Relaxed structures from a DFT study of the aqueous equilibrium [RuO2(H2O)4]²⁺ ⇌ [RuO2(OH)(H2O)2]⁺ + H2O + H⁺

They can include metastable forms and fragments. Learned potentials proposed many of the starting structures.

A dissolved species (8 H, 6 O and 1 Ru atoms, charge +2, triplet), relaxed in B3LYP-D4 in a continuum of water:
15
pbc="F F F"
Ru 0.146 0.611 -0.499
O -1.021 1.704 0.81
O 0.968 -0.505 1.207
O 1.271 -0.59 -1.744
O -1.207 -1.015 -0.286
O -0.711 1.238 -1.824
O 1.462 1.658 -0.265
H 1.531 0.023 1.801
H -1.794 -0.995 0.494
H -0.815 1.532 1.75
H -0.823 -1.912 -0.329
H 0.739 -1.168 -2.324
H 0.335 -0.977 1.777
H 1.899 -1.169 -1.269
H -1.981 1.564 0.7

A dissolved species (8 H, 6 O and 1 Ru atoms, charge +2, triplet), relaxed in B3LYP-D4 in a continuum of water:
15
pbc="F F F"
Ru 0.575 -0.291 -0.483
O 0.524 -1.316 -1.836
O 2.222 -0.016 -0.177
O 0.221 1.037 1.23
O 0.478 1.379 -1.696
O -1.55 -0.23 -0.344
O 0.556 -1.921 0.791
H 0.965 1.113 1.854
H -0.576 0.879 1.766
H -0.263 1.368 -2.332
H 0.412 2.219 -1.2
H -1.97 0.65 -0.39
H -1.948 -0.695 0.416
H -0.216 -2.506 0.664
H 0.569 -1.67 1.735

A dissolved species (8 H, 6 O and 1 Ru atoms, charge +2, triplet), relaxed in B3LYP-D4 in a continuum of water:
15
pbc="F F F"
Ru -0.467 -0.417 0.505
O 0.196 0.916 1.939
O 1.527 -0.386 -0.422
O -0.608 1.19 -0.882
O -1.077 -1.67 -1.02
O -2.073 -0.21 1.017
O 0.132 -1.729 1.401
H -0.219 1.799 1.888
H 1.163 1.055 1.919
H 1.85 0.463 -0.773
H 2.244 -0.747 0.129
H -0.091 1.993 -0.683
H -0.447 0.973 -1.82
H -1.779 -1.288 -1.582
H -0.352 -1.942 -1.615

A dissolved species (8 H, 6 O and 1 Ru atoms, charge +2, triplet), relaxed in B3LYP-D4 in a continuum of water:
15
pbc="F F F"
Ru 0.739 -0.298 -0.111
O -1.14 -0.25 -1.108
O 1.987 0.023 0.994
O 1.277 1.328 -1.265
O -0.455 1.058 1.141
O 1.4 -1.364 -1.254
O 0.079 -1.89 1.03
H -0.152 1.141 2.062
H 1.018 2.184 -0.871
H -0.543 -2.484 0.566
H -0.358 -1.616 1.86
H 0.906 1.31 -2.169
H -1.452 0.627 -1.4
H -1.417 0.913 1.177
H -1.889 -0.681 -0.654

A dissolved species (8 H, 6 O and 1 Ru atoms, charge +2, triplet), relaxed in B3LYP-D4 in a continuum of water:
15
pbc="F F F"
Ru -0.676 0.437 -0.047
O -1.592 0.52 -1.473
O 0.564 1.957 -0.69
O 0.555 -1.018 -1.139
O -1.436 1.486 1.051
O 0.812 -0.114 1.375
O -1.799 -1.158 0.639
H 1.19 1.679 -1.388
H 1.096 2.362 0.023
H 1.501 -1.064 -0.916
H 0.5 -0.956 -2.11
H 0.881 -1.065 1.585
H 1.719 0.202 1.202
H -1.509 -2.018 0.276
H -1.805 -1.251 1.612

A dissolved species (8 H, 6 O and 1 Ru atoms, charge +2, triplet), relaxed in B3LYP-D4 in a continuum of water:
15
pbc="F F F"
Ru 0.72 -0.352 0.061
O -1.142 -0.356 -1.109
O 1.996 -0.162 1.165
O 1.403 1.248 -1.052
O -0.54 0.979 1.139
O 1.279 -1.452 -1.104
O -0.078 -1.88 1.202
H -1.394 0.615 1.441
H 1.522 2.071 -0.538
H -0.95 -2.191 0.888
H -0.183 -1.654 2.147
H 0.828 1.466 -1.811
H -1.043 -0.621 -2.041
H -0.731 1.838 0.718
H -1.685 0.452 -1.105

A dissolved species (8 H, 6 O and 1 Ru atoms, charge +2, singlet), relaxed in B3LYP-D4 in a continuum of water:
15
pbc="F F F"
Ru 0.089 0.609 -0.406
O -1.075 1.789 0.809
O 0.755 -0.475 1.412
O 1.341 -0.549 -1.616
O -1.281 -1.038 -0.085
O -0.849 0.914 -1.744
O 1.415 1.551 -0.051
H 1.55 -0.09 1.824
H -1.517 -1.185 0.85
H -1.911 1.374 1.1
H -0.945 -1.891 -0.419
H 0.856 -1.108 -2.254
H 0.974 -1.41 1.24
H 1.904 -1.155 -1.097
H -1.305 2.664 0.437

A dissolved species (6 H, 5 O and 1 Ru atoms, charge +2, singlet), relaxed in B3LYP-D4 in a continuum of water:
12
pbc="F F F"
Ru 0.002 0.033 -0.564
O 1.366 -0.391 -1.4
O 0.684 2.004 -0.521
O -1.465 0.582 -1.102
O 0.197 -0.158 1.385
O -0.695 -1.919 -0.759
H 1.546 2.1 -0.071
H 0.069 2.613 -0.066
H -0.275 -0.879 1.851
H 0.253 0.643 1.948
H -1.577 -2.049 -0.357
H -0.105 -2.579 -0.342

A dissolved species (8 H, 6 O and 1 Ru atoms, charge +2, singlet), relaxed in B3LYP-D4 in a continuum of water:
15
pbc="F F F"
Ru -0.732 -0.221 0.06
O -0.288 1.585 1.028
O -0.596 -1.818 -0.849
O -2.308 0.153 0.048
O 1.492 -0.226 -0.016
O -0.413 -1.006 1.696
O -0.384 0.631 -1.795
H 0.254 2.21 0.51
H 0.14 1.492 1.901
H -0.631 -2.631 -0.304
H 1.912 0.461 -0.565
H 1.909 -0.158 0.862
H -0.461 -1.985 1.721
H -0.01 0.042 -2.48
H 0.115 1.471 -1.816

A dissolved species (8 H, 6 O and 1 Ru atoms, charge +2, singlet), relaxed in B3LYP-D4 in a continuum of water:
15
pbc="F F F"
Ru 0.603 0.089 -0.523
O 0.804 -1.149 1.169
O -0.021 1.278 -1.782
O 1.295 1.582 0.324
O -0.785 -1.21 -1.318
O 1.878 -0.648 -1.2
O -1.209 0.613 0.638
H -1.757 -0.14 0.926
H 0.068 -1.777 1.303
H 1.555 1.423 1.255
H 0.339 2.18 -1.638
H -1.465 -0.822 -1.903
H -1.028 1.134 1.442
H -1.23 -1.842 -0.72
H 0.952 -0.709 2.028

A dissolved species with 12 outer waters (32 H, 18 O and 1 Ru atoms, charge +2, triplet), relaxed in B3LYP-D4 in a continuum of water:
51
pbc="F F F"
Ru -2.048 -1.248 0.858
O -1.649 0.02 2.396
O -0.028 -0.953 0.146
O -2.169 0.465 -0.404
O -2.393 -2.452 -0.777
O -3.721 -1.174 1.172
O -1.432 -2.575 1.734
H -1.981 0.963 2.248
H -0.655 0.079 2.672
H 0.184 0.004 -0.05
H 0.709 -1.271 0.755
H -1.481 1.132 -0.158
H -1.954 0.27 -1.373
H -2.953 -2.029 -1.513
H -1.54 -2.778 -1.187
O 1.834 -4.146 0.384
H 1.262 -3.912 -0.379
H 2.611 -4.576 -0.003
O 4.105 2.285 1.55
H 3.908 1.591 0.877
H 4.577 2.981 1.068
O 2.092 -1.66 1.498
H 2.143 -2.587 1.153
H 2.657 -1.107 0.914
O 3.145 0.336 -0.156
H 3.583 0.141 -0.999
H 2.285 0.731 -0.396
O 0.314 1.617 -0.231
H 0.702 2.165 0.492
H 0.349 2.098 -1.086
O 1.456 2.659 1.998
H 1.23 3.477 2.466
H 2.442 2.663 1.885
O -1.451 0.178 -2.909
H -0.798 -0.536 -2.994
H -0.935 1.015 -3.006
O -2.515 2.469 2.086
H -1.81 3.111 2.273
H -2.766 2.641 1.164
O 0.063 -3.076 -1.583
H 0.296 -2.184 -1.249
H 0.298 -3.084 -2.525
O -3.751 -1.418 -2.737
H -3.151 -0.697 -3.016
H -4.572 -0.978 -2.463
O 0.774 0.242 3.156
H 1.067 1.108 2.78
H 1.309 -0.441 2.701
O 0.032 2.519 -2.831
H -0.47 3.337 -2.982
H 0.801 2.586 -3.42

A dissolved species with 12 outer waters (32 H, 18 O and 1 Ru atoms, charge +2, triplet), relaxed in B3LYP-D4 in a continuum of water:
51
pbc="F F F"
Ru 0.458 0.35 2.22
O 1.805 1.852 1.807
O 0.894 -0.456 0.247
O -0.942 1.326 0.987
O -0.903 -1.156 2.488
O -0.128 1.173 3.591
O 1.718 -0.661 2.776
H 1.473 2.446 1.064
H 2.705 1.464 1.522
H 0.885 0.168 -0.533
H 1.784 -0.914 0.213
H -0.536 2.095 0.492
H -1.443 0.753 0.325
H -1.871 -0.904 2.304
H -0.689 -1.946 1.887
O -3.308 1.343 -2.703
H -3.46 2.282 -2.504
H -4.107 1.049 -3.169
O -2.374 -0.157 -0.621
H -1.876 -0.884 -1.026
H -2.759 0.363 -1.369
O -0.248 -3.049 0.842
H -0.009 -2.449 0.115
H -0.987 -3.622 0.511
O -0.825 0.725 -3.823
H -1.721 0.944 -3.482
H -0.88 -0.205 -4.091
O 2.3 -3.783 1.661
H 1.358 -3.667 1.395
H 2.546 -4.668 1.352
O 3.252 -1.683 0.258
H 3.018 -2.505 0.77
H 3.567 -1.985 -0.608
O -2.303 -4.624 0.044
H -3.117 -4.117 -0.105
H -2.153 -5.096 -0.791
O 0.614 3.104 -0.153
H 0.83 2.578 -0.96
H 0.559 4.063 -0.39
O 1.041 1.119 -1.917
H 0.359 0.955 -2.625
H 1.903 1.011 -2.347
O 4.073 0.785 1.185
H 4.533 1.235 0.459
H 3.875 -0.122 0.851
O -3.366 -0.599 1.895
H -3.235 -0.507 0.924
H -3.941 -1.37 2.013
O 0.437 5.765 -0.679
H 1.295 6.187 -0.844
H -0.099 5.992 -1.455

A dissolved species with 12 outer waters (32 H, 18 O and 1 Ru atoms, charge +2, triplet), relaxed in B3LYP-D4 in a continuum of water:
51
pbc="F F F"
Ru -0.497 -1.513 1.276
O -0.039 -0.091 2.702
O 1.12 -0.719 0.053
O -1.446 -0.015 0.147
O -0.939 -2.813 -0.235
O -1.966 -1.874 2.061
O 0.673 -2.575 1.924
H -0.533 0.765 2.515
H 0.946 0.14 2.72
H 1.234 0.274 0.074
H 2.005 -1.074 0.345
H -1.542 0.83 0.681
H -1.07 0.211 -0.762
H -1.785 -2.567 -0.749
H -0.194 -2.845 -0.924
O 1.01 -2.695 -1.962
H 1.204 -1.786 -1.664
H 1.713 -3.235 -1.517
O -1.431 1.966 1.856
H -2.268 2.29 2.276
H -1.002 2.727 1.395
O 2.49 0.585 2.589
H 2.383 1.211 1.831
H 2.849 1.102 3.326
O 2.827 -3.936 -0.359
H 3.656 -4.289 -0.714
H 3.092 -3.183 0.208
O -1.568 3.166 -2.021
H -1.37 3.697 -2.807
H -1.243 2.261 -2.229
O 1.789 1.846 0.263
H 1.118 2.577 0.243
H 2.47 2.092 -0.382
O -0.547 0.601 -2.234
H 0.421 0.656 -2.194
H -0.741 -0.16 -2.837
O 3.497 -1.487 1.025
H 3.345 -0.845 1.756
H 4.236 -1.119 0.517
O -0.167 3.713 0.226
H 0.015 4.657 0.345
H -0.673 3.623 -0.626
O -2.973 -2.234 -1.726
H -2.437 -2.014 -2.525
H -3.375 -1.394 -1.453
O -1.051 -1.697 -3.624
H -1.07 -1.789 -4.589
H -0.302 -2.242 -3.308
O -3.751 2.728 3.042
H -4.442 2.984 2.41
H -3.67 3.491 3.636

A dissolved species with 12 outer waters (32 H, 18 O and 1 Ru atoms, charge +2, triplet), relaxed in B3LYP-D4 in a continuum of water:
51
pbc="F F F"
Ru -0.956 -0.343 2.993
O 1.066 -0.024 3.106
O -0.571 -1.947 1.587
O -1.033 0.709 1.127
O -2.961 -0.67 2.729
O -1.253 1.141 3.785
O -0.88 -1.526 4.216
H 1.346 0.949 2.966
H 1.573 -0.598 2.445
H -1.002 -1.811 0.701
H 0.412 -2.007 1.407
H -0.191 1.173 0.798
H -1.337 0.14 0.369
H -3.395 0.105 2.246
H -3.191 -1.525 2.234
O 2.035 -1.649 1.321
H 2.749 -2.309 1.506
H 2.23 -1.213 0.454
O 3.948 -3.481 1.945
H 4.004 -4.229 1.33
H 4.847 -3.115 1.964
O 1.049 1.899 0.137
H 0.721 2.472 -0.605
H 1.579 1.18 -0.286
O -3.819 1.482 1.52
H -4.41 1.361 0.76
H -2.944 1.673 1.136
O -0.265 1.502 -3.937
H -1.137 1.549 -4.359
H 0.392 1.64 -4.668
O 1.652 1.845 -5.84
H 1.577 1.233 -6.59
H 1.657 2.727 -6.245
O 0.12 3.373 -1.935
H -0.732 3.791 -1.741
H -0.066 2.736 -2.667
O -3.591 -2.889 1.529
H -4.498 -2.877 1.182
H -3.028 -3.039 0.751
O 0.195 -0.835 -2.654
H 0.012 -0.011 -3.18
H 0.289 -1.55 -3.302
O 2.278 -0.268 -0.998
H 1.593 -0.532 -1.664
H 3.112 -0.185 -1.485
O 1.741 2.425 2.674
H 1.601 2.404 1.693
H 2.689 2.586 2.803
O -1.642 -1.119 -0.711
H -1.029 -1.064 -1.492
H -2.535 -1.281 -1.05

A dissolved species with 12 outer waters (32 H, 18 O and 1 Ru atoms, charge +2, triplet), relaxed in B3LYP-D4 in a continuum of water:
51
pbc="F F F"
Ru 2.247 0.621 -1.558
O 1.947 2.636 -1.507
O 2.156 0.671 0.596
O 2.459 -1.423 -1.469
O 0.125 0.39 -1.206
O 1.9 0.529 -3.226
O 3.93 0.839 -1.436
H 1.304 1.061 0.939
H -0.179 0.92 -0.434
H 2.318 3.057 -0.666
H -0.254 -0.54 -1.07
H 1.786 -1.94 -2.04
H 2.22 -0.25 0.977
H 2.388 -1.766 -0.529
H 0.992 2.977 -1.648
O -3.863 0.07 1.491
H -4.103 -0.707 0.962
H -3.591 0.758 0.836
O -1.481 -0.181 2.737
H -1.574 -0.069 3.695
H -2.402 -0.139 2.361
O -0.992 -1.937 -0.866
H -0.813 -2.209 0.078
H -1.955 -1.871 -0.955
O -0.26 1.652 1.203
H -0.182 2.53 1.606
H -0.683 1.053 1.877
O -0.392 3.624 -1.936
H -0.907 3.696 -1.116
H -0.872 2.949 -2.478
O -1.087 -4.792 2.848
H -0.634 -4.968 3.687
H -2.032 -4.842 3.067
O 3.01 3.59 0.674
H 2.95 2.829 1.276
H 2.525 4.304 1.118
O 2.204 -1.922 1.112
H 1.286 -2.196 1.395
H 2.839 -2.411 1.657
O -0.342 -2.433 1.672
H -0.752 -1.676 2.159
H -0.63 -3.261 2.128
O 0.697 -2.7 -2.837
H 0.877 -3.651 -2.902
H -0.036 -2.605 -2.182
O -2.852 2.093 -0.088
H -2.741 1.892 -1.03
H -1.948 2.041 0.282
O -1.374 1.503 -3.323
H -2.31 1.255 -3.272
H -0.919 0.945 -2.658

A dissolved species with 12 outer waters (32 H, 18 O and 1 Ru atoms, charge +2, triplet), relaxed in B3LYP-D4 in a continuum of water:
51
pbc="F F F"
Ru -1.083 1.535 0.222
O -2.668 0.945 1.398
O -0.072 -0.321 0.847
O 0.527 1.902 -0.999
O -1.741 0.174 -1.218
O -1.984 2.799 -0.469
O -0.276 2.235 1.56
H 0.228 -0.257 1.806
H -2.354 -0.544 -0.88
H -2.375 0.784 2.367
H -1.03 -0.152 -1.85
H 0.575 1.219 -1.74
H -0.575 -1.175 0.789
H 1.418 1.865 -0.495
H -3.063 0.09 1.052
O 2.76 1.706 0.273
H 2.906 0.736 0.172
H 3.521 2.162 -0.169
O -3.381 -1.286 0.177
H -2.821 -2.024 0.503
H -4.276 -1.64 -0.058
O 4.799 3.068 -0.916
H 5.666 2.899 -0.515
H 4.915 2.843 -1.853
O 0.317 -0.03 -2.768
H 0.158 0.208 -3.716
H 1.005 -0.746 -2.751
O 2.53 -1.016 0.028
H 2.895 -1.584 0.724
H 1.593 -0.858 0.283
O -0.204 0.715 -5.336
H 0.588 0.84 -5.883
H -0.732 0.059 -5.82
O -5.875 -2.129 -0.491
H -5.926 -2.52 -1.378
H -6.243 -2.808 0.096
O 0.73 -0.067 3.346
H 1.441 0.633 3.305
H 1.136 -0.849 3.749
O 2.547 1.883 3.019
H 2.684 1.876 2.04
H 3.423 1.721 3.401
O -1.874 0.626 3.824
H -0.925 0.354 3.766
H -2.326 -0.097 4.285
O 2.266 -1.892 -2.548
H 1.948 -2.807 -2.572
H 2.44 -1.7 -1.594
O -1.236 -2.778 0.916
H -0.873 -3.415 0.28
H -1.102 -3.183 1.789

A dissolved species with 12 outer waters (32 H, 18 O and 1 Ru atoms, charge +2, triplet), relaxed in B3LYP-D4 in a continuum of water:
51
pbc="F F F"
Ru 1.152 2.124 -0.466
O -0.148 3.036 0.842
O 1.87 0.987 1.115
O 2.367 1.062 -1.731
O -0.208 0.392 -0.534
O 0.216 2.695 -1.777
O 2.331 3.321 -0.207
H 2.721 0.443 1.03
H -1.071 0.608 -0.098
H 0.092 2.969 1.833
H 0.109 -0.474 -0.167
H 2.006 1.077 -2.687
H 1.271 0.589 1.812
H 2.461 0.083 -1.498
H -1.067 2.65 0.732
O -2.84 -3.81 1.788
H -3.765 -3.82 1.498
H -2.627 -2.862 1.941
O -1.785 -1.208 1.982
H -1.148 -1.485 1.294
H -2.339 -0.538 1.547
O 2.673 -1.485 -1.199
H 2.839 -2.068 -1.955
H 1.864 -1.823 -0.742
O -1.114 0.302 -3.179
H -1.435 -0.574 -3.444
H -0.773 0.193 -2.263
O 1.358 1.07 -4.113
H 1.759 0.394 -4.681
H 0.441 0.752 -3.924
O 4.068 -0.371 0.852
H 4.265 -0.951 1.603
H 3.778 -0.965 0.123
O -3.103 2.043 -2.23
H -3.99 1.75 -2.492
H -2.482 1.417 -2.669
O 0.353 0.121 3.105
H 0.793 -0.475 3.731
H -0.473 -0.341 2.819
O -0.926 -4.271 -0.134
H -1.329 -4.303 -1.015
H -1.683 -4.171 0.497
O 0.383 2.832 3.353
H 0.305 1.854 3.461
H -0.323 3.216 3.896
O -2.38 1.706 0.338
H -2.768 1.865 -0.566
H -3.121 1.619 0.957
O 0.486 -2.055 0.334
H -0.006 -2.898 0.112
H 0.94 -2.217 1.176

A dissolved species with 12 outer waters (32 H, 18 O and 1 Ru atoms, charge +2, triplet), relaxed in B3LYP-D4 in a continuum of water:
51
pbc="F F F"
Ru 1.295 0.835 -1.699
O 0.457 2.446 -0.717
O 1.873 0.04 0.2
O 2.024 -0.864 -2.565
O -0.407 -0.332 -1.153
O 0.489 1.28 -3.136
O 2.811 1.611 -1.734
H 2.655 0.511 0.594
H -1.091 0.269 -0.709
H 0.925 2.683 0.158
H -0.297 -1.151 -0.581
H 1.467 -1.137 -3.373
H 1.175 -0.003 0.923
H 2.053 -1.669 -1.936
H -0.505 2.26 -0.504
O 1.651 3.127 1.478
H 1.116 2.874 2.247
H 2.468 2.583 1.541
O 3.851 1.434 1.353
H 4.589 1.726 0.793
H 4.259 1.054 2.147
O -0.134 -2.376 0.492
H -0.08 -1.786 1.286
H -0.896 -2.961 0.623
O 1.416 -0.22 4.586
H 1.928 0.593 4.722
H 2.064 -0.935 4.685
O 2.053 -2.969 -1.062
H 2.863 -3.032 -0.533
H 1.322 -2.847 -0.412
O 0.149 -0.286 2.16
H -0.712 0.187 2.257
H 0.596 -0.258 3.04
O -4.155 -1.014 2.964
H -3.728 -1.868 3.136
H -4.78 -1.195 2.243
O -2.336 0.914 2.333
H -3.011 0.228 2.574
H -2.45 1.634 2.971
O -3.57 1.251 -2.434
H -4.484 0.935 -2.361
H -3.079 0.516 -2.863
O 0.565 -1.465 -4.63
H 0.602 -2.404 -4.868
H -0.363 -1.303 -4.336
O -1.966 1.519 -0.261
H -2.708 1.492 -0.914
H -2.291 1.358 0.659
O -1.892 -0.852 -3.441
H -2.405 -1.668 -3.332
H -1.374 -0.764 -2.609
